Relaxed structures: Pnma LaAsTe(001) on Pnma SrHfO3(101)

2 cells of LaAsTe(001) on 1 of SrHfO3(101), with [100] along [010]; the film is strained by +3.1% and −2.5% in the plane and −0.3% along its normal. The learned potential PET-MAD placed the film on the substrate, for up to three pairs of terminations. DFT then relaxed up to 6 Å on each side of the interface, with the rest of the substrate held and the rest of the film rigid, and the same atoms of each slab alone.

The interface (20 As, 20 Hf, 20 La, 60 O, 20 Sr and 20 Te atoms), relaxed in r2SCAN+rVV10:
160
Lattice="8.1463 0 0 0 8.1603 0 0 0 60.48" pbc="T T F"
Sr 2.037 1.662 7.942
O 4.404 4.155 7.879
O 7.814 4.157 7.879
O 0.35 7.925 7.861
O 3.724 7.921 7.862
Sr 6.114 2.28 8.046
Sr 2.039 6.154 7.965
Sr 6.109 6.026 8.082
O 6.109 0.256 9.519
O 0.375 1.985 9.707
O 3.699 1.984 9.705
O 2.037 4.456 9.724
Hf 0.017 4.028 9.878
Hf 4.056 4.027 9.878
Hf 4.098 8.105 9.865
Hf 8.12 8.104 9.865
O 6.11 3.628 10.141
O 4.446 6.067 10.105
O 7.775 6.067 10.104
O 2.037 7.806 10.194
Sr 2.037 1.916 11.84
O 4.371 0.189 11.949
O 7.851 0.189 11.949
Sr 2.037 5.955 11.905
O 0.295 3.792 11.963
O 3.781 3.791 11.963
Sr 6.11 6.191 12.047
Sr 6.111 2.067 12.087
O 6.11 4.264 13.658
O 0.291 6.082 13.735
O 3.782 6.082 13.735
O 2.037 0.296 13.77
Hf 0 4.043 13.992
Hf 4.073 4.043 13.992
Hf 0 8.123 13.992
Hf 4.073 8.123 13.992
O 4.364 2.003 14.25
O 7.855 2.003 14.25
O 6.11 7.789 14.214
O 2.037 3.822 14.326
Sr 2.037 6.01 15.911
Sr 2.037 1.888 15.954
O 4.364 4.306 16.032
O 7.855 4.306 16.032
O 0.291 7.872 16.032
O 3.782 7.872 16.032
Sr 6.11 2.13 16.111
Sr 6.11 6.168 16.153
O 6.11 0.196 17.738
O 0.291 2.014 17.815
O 3.782 2.014 17.815
O 2.037 4.389 17.85
Hf 0 4.055 18.072
Hf 4.073 4.055 18.072
Hf 0 8.135 18.072
Hf 4.073 8.135 18.072
O 6.11 3.722 18.294
O 4.364 6.096 18.33
O 7.855 6.096 18.33
O 2.037 7.914 18.407
Sr 2.037 1.943 19.991
Sr 2.037 5.981 20.034
O 4.364 0.239 20.112
O 7.855 0.239 20.112
O 0.291 3.804 20.113
O 3.782 3.804 20.113
Sr 6.11 2.1 20.233
Sr 6.11 6.223 20.191
O 6.1 4.342 21.799
O 0.341 6.107 21.952
O 3.73 6.11 21.991
Hf 8.113 0.004 22.149
Hf 4.117 0.006 22.152
O 2.046 0.307 22.154
Hf 4.072 4.054 22.154
Hf 8.138 4.054 22.156
O 6.107 7.727 22.174
O 7.793 2.03 22.329
O 4.42 2.032 22.361
O 2.04 3.815 22.491
Sr 1.998 6.126 24.033
O 4.471 4.244 24.23
O 7.768 4.227 24.176
Sr 6.131 6.154 24.218
O 4.321 7.989 24.248
O 7.967 7.994 24.187
Sr 1.995 1.993 24.26
Sr 6.12 2.037 24.325
O 2.042 4.228 25.67
O 2.047 7.985 25.766
O 3.985 2.038 25.912
O 8.12 2.034 25.937
Hf 0.061 4.092 26.19
Hf 4.039 4.089 26.155
O 7.708 6.113 26.228
Hf 0.064 8.133 26.231
Hf 4.021 8.145 26.2
O 4.421 6.115 26.364
O 6.066 0.216 26.781
O 6.054 3.853 26.817
La 6.282 6.094 28.368
La 6.403 2.036 28.562
Te 0.75 4.086 28.881
Te 0.723 8.125 28.915
As 3.47 2.013 29.685
As 3.439 6.105 29.739
As 4.871 4.075 30.564
As 4.876 8.128 30.566
Te 7.52 2.026 31.79
Te 7.491 6.102 31.765
La 1.947 4.067 31.862
La 1.95 8.139 31.869
Te 3.488 2.019 33.823
La 6.039 4.059 33.783
Te 3.488 6.099 33.823
La 6.039 8.139 33.783
As 0.821 0.039 34.965
As 0.821 4.119 34.965
As 7.631 1.983 35.801
As 7.631 6.063 35.801
Te 4.952 4.077 36.948
Te 4.952 8.157 36.948
La 2.405 2.04 36.989
La 2.405 6.12 36.989
La 6.478 2.039 38.943
La 6.478 6.119 38.943
Te 0.879 4.078 38.986
Te 0.879 8.158 38.986
As 3.557 1.985 40.134
As 3.557 6.066 40.134
As 4.894 0.035 40.968
As 4.894 4.115 40.968
Te 7.559 2.018 42.109
Te 7.559 6.098 42.109
La 1.964 4.061 42.153
La 1.964 8.141 42.153
La 6.039 4.059 44.111
La 6.039 8.139 44.111
Te 3.488 2.019 44.151
Te 3.488 6.099 44.151
As 0.821 0.039 45.293
As 0.821 4.119 45.293
As 7.631 1.983 46.129
As 7.631 6.063 46.129
La 2.405 2.04 47.316
Te 4.952 4.077 47.276
La 2.405 6.12 47.316
Te 4.952 8.157 47.276
Te 0.725 4.073 49.119
Te 0.725 8.153 49.119
La 6.41 2.034 49.393
La 6.41 6.114 49.393
As 3.554 2.035 50.484
As 3.554 6.115 50.484
As 4.791 4.078 51.44
As 4.791 8.158 51.44
La 1.715 4.072 52.037
La 1.715 8.152 52.037
Te 7.635 2.027 52.633
Te 7.635 6.107 52.633

The strained slab of Pnma LaAsTe(001) alone (20 As, 20 La and 20 Te atoms), relaxed in r2SCAN+rVV10:
60
Lattice="8.1463 0 0 0 8.1603 0 0 0 38.4" pbc="T T F"
Te 0.891 4.059 7.182
Te 0.891 8.139 7.182
La 6.757 2.019 7.648
La 6.757 6.099 7.648
As 3.647 2.019 8.299
As 3.647 6.1 8.299
As 4.95 4.059 9.298
As 4.95 8.139 9.298
La 2.056 4.06 10.374
La 2.056 8.14 10.374
Te 7.722 2.021 10.588
Te 7.722 6.101 10.588
La 6.053 4.054 12.435
La 6.053 8.135 12.435
Te 3.502 2.014 12.476
Te 3.502 6.094 12.476
As 0.835 0.034 13.618
As 0.835 4.114 13.618
As 7.645 1.978 14.453
As 7.645 6.059 14.453
La 2.418 2.035 15.641
Te 4.966 4.072 15.6
La 2.418 6.115 15.641
Te 4.966 8.152 15.6
La 6.492 2.034 17.595
Te 0.893 4.073 17.638
La 6.492 6.114 17.595
Te 0.893 8.154 17.638
As 3.571 1.981 18.787
As 3.571 6.061 18.787
As 4.908 0.03 19.621
As 4.908 4.11 19.621
Te 7.573 2.013 20.761
La 1.978 4.056 20.805
Te 7.573 6.094 20.761
La 1.978 8.136 20.805
Te 3.502 2.014 22.803
La 6.053 4.054 22.763
Te 3.502 6.094 22.803
La 6.053 8.135 22.763
As 0.835 0.034 23.945
As 0.835 4.114 23.945
As 7.645 1.978 24.781
As 7.645 6.059 24.781
Te 4.966 4.072 25.928
Te 4.966 8.152 25.928
La 2.418 2.035 25.969
La 2.418 6.115 25.969
Te 0.739 4.068 27.772
Te 0.739 8.149 27.772
La 6.424 2.029 28.046
La 6.424 6.109 28.046
As 3.568 2.03 29.136
As 3.568 6.111 29.136
As 4.805 4.073 30.092
As 4.805 8.153 30.092
La 1.729 4.067 30.689
La 1.729 8.147 30.689
Te 7.649 2.022 31.285
Te 7.649 6.103 31.285

The interface (20 As, 20 Hf, 20 La, 60 O, 20 Sr and 20 Te atoms), relaxed in r2SCAN+rVV10:
160
Lattice="8.1463 0 0 0 8.1603 0 0 0 60.48" pbc="T T F"
O 6.111 3.982 7.744
O 2.037 0.073 7.867
O 0.072 6.059 7.888
O 4.006 6.058 7.888
Hf 4.13 4.045 8.093
Hf 8.091 4.046 8.093
Hf 0.029 8.074 8.116
Hf 4.044 8.074 8.115
O 4.126 1.976 8.306
O 8.099 1.977 8.308
O 2.039 3.952 8.258
O 6.112 8.07 8.297
Sr 2.036 5.99 9.828
Sr 2.036 1.947 9.854
Sr 6.109 2.038 9.941
O 4.376 4.257 10.033
O 7.848 4.259 10.034
Sr 6.109 6.175 10.035
O 0.27 7.828 10.05
O 3.805 7.829 10.049
O 6.11 0.182 11.72
O 0.314 1.991 11.827
O 3.76 1.991 11.826
O 2.037 4.387 11.834
Hf 4.076 4.023 12.086
Hf 8.142 4.024 12.086
Hf 4.075 8.119 12.091
Hf 8.142 8.12 12.09
O 6.11 3.697 12.298
O 4.364 6.071 12.334
O 7.855 6.071 12.334
O 2.037 7.889 12.41
Sr 2.037 1.918 13.995
Sr 2.037 5.955 14.038
O 4.364 0.214 14.116
O 7.855 0.214 14.116
O 0.291 3.779 14.116
O 3.782 3.779 14.116
Sr 6.11 2.075 14.237
Sr 6.11 6.198 14.195
O 6.11 4.264 15.822
O 2.037 0.296 15.934
O 0.291 6.082 15.899
O 3.782 6.082 15.899
Hf 0 4.043 16.156
Hf 4.073 4.043 16.156
Hf 0 8.123 16.156
Hf 4.073 8.123 16.156
O 4.364 2.003 16.414
O 7.855 2.003 16.414
O 6.11 7.789 16.378
O 2.037 3.822 16.49
Sr 2.037 1.888 18.118
Sr 2.037 6.01 18.076
O 4.364 4.306 18.196
O 7.855 4.306 18.196
O 0.291 7.872 18.197
O 3.782 7.872 18.197
Sr 6.11 2.13 18.275
Sr 6.11 6.168 18.317
O 6.11 0.196 19.902
O 0.291 2.014 19.979
O 3.782 2.014 19.979
O 2.037 4.389 20.014
Hf 0 4.055 20.236
Hf 4.073 4.055 20.236
Hf 0 8.135 20.236
Hf 4.073 8.135 20.236
O 6.11 3.722 20.459
O 4.364 6.096 20.494
O 7.855 6.096 20.494
O 2.037 7.914 20.571
Sr 2.045 1.941 22.136
O 4.423 0.299 22.233
O 3.78 3.76 22.233
Sr 1.986 5.967 22.183
O 7.843 0.211 22.325
O 0.281 3.808 22.313
Sr 6.112 6.215 22.34
Sr 6.128 2.129 22.372
O 6.145 4.239 23.912
O 3.785 6.119 23.889
O 2.012 0.247 24.064
O 0.302 6.093 24.175
Hf 4.105 4.11 24.267
Hf 4.126 8.142 24.272
Hf 8.123 4.061 24.388
Hf 8.081 8.137 24.381
O 4.357 2.045 24.562
O 2.039 3.858 24.581
O 6.116 7.69 24.574
O 7.838 2.014 24.68
Sr 2.11 1.829 25.947
Sr 2.148 6.118 25.946
O 4.435 4.433 26.205
O 3.823 7.912 26.213
Sr 5.799 2.456 26.575
O 7.972 4.2 26.597
O 0.339 8.012 26.563
Sr 5.674 6.384 26.779
La 0.428 4.134 28.823
La 0.533 0.012 28.853
Te 2.955 2.127 28.916
Te 2.907 6.105 29.009
As 5.563 0.046 29.761
As 5.53 4.116 29.801
As 6.963 2.074 30.641
As 6.949 6.16 30.658
Te 1.554 0.042 32.018
La 4.07 2.078 31.969
Te 1.533 4.109 32.014
La 4.062 6.151 31.992
La 0.009 2.071 33.934
La 0.009 6.151 33.934
Te 5.604 0.03 33.974
Te 5.604 4.11 33.974
As 2.938 2.13 35.116
As 2.938 6.21 35.116
As 1.601 4.075 35.952
As 1.601 8.155 35.952
La 4.521 0.051 37.14
Te 7.069 2.088 37.099
La 4.521 4.131 37.14
Te 7.069 6.168 37.099
La 0.448 0.05 39.094
Te 2.996 2.09 39.137
La 0.448 4.13 39.094
Te 2.996 6.17 39.137
As 5.673 4.077 40.285
As 5.673 8.157 40.285
As 7.01 2.126 41.119
As 7.01 6.206 41.119
Te 1.529 0.03 42.26
La 4.08 2.072 42.304
Te 1.529 4.11 42.26
La 4.08 6.152 42.304
Te 5.604 0.03 44.302
La 0.009 2.071 44.262
Te 5.604 4.11 44.302
La 0.009 6.151 44.262
As 2.938 2.13 45.444
As 2.938 6.21 45.444
As 1.601 4.075 46.28
As 1.601 8.155 46.28
Te 7.069 2.088 47.427
Te 7.069 6.168 47.427
La 4.521 0.051 47.468
La 4.521 4.131 47.468
Te 2.841 2.084 49.27
Te 2.841 6.165 49.27
La 0.38 0.045 49.544
La 0.38 4.125 49.544
As 5.671 0.047 50.635
As 5.671 4.127 50.635
As 6.907 2.089 51.591
As 6.907 6.17 51.591
La 3.831 2.083 52.188
La 3.831 6.163 52.188
Te 1.605 0.038 52.784
Te 1.605 4.119 52.784
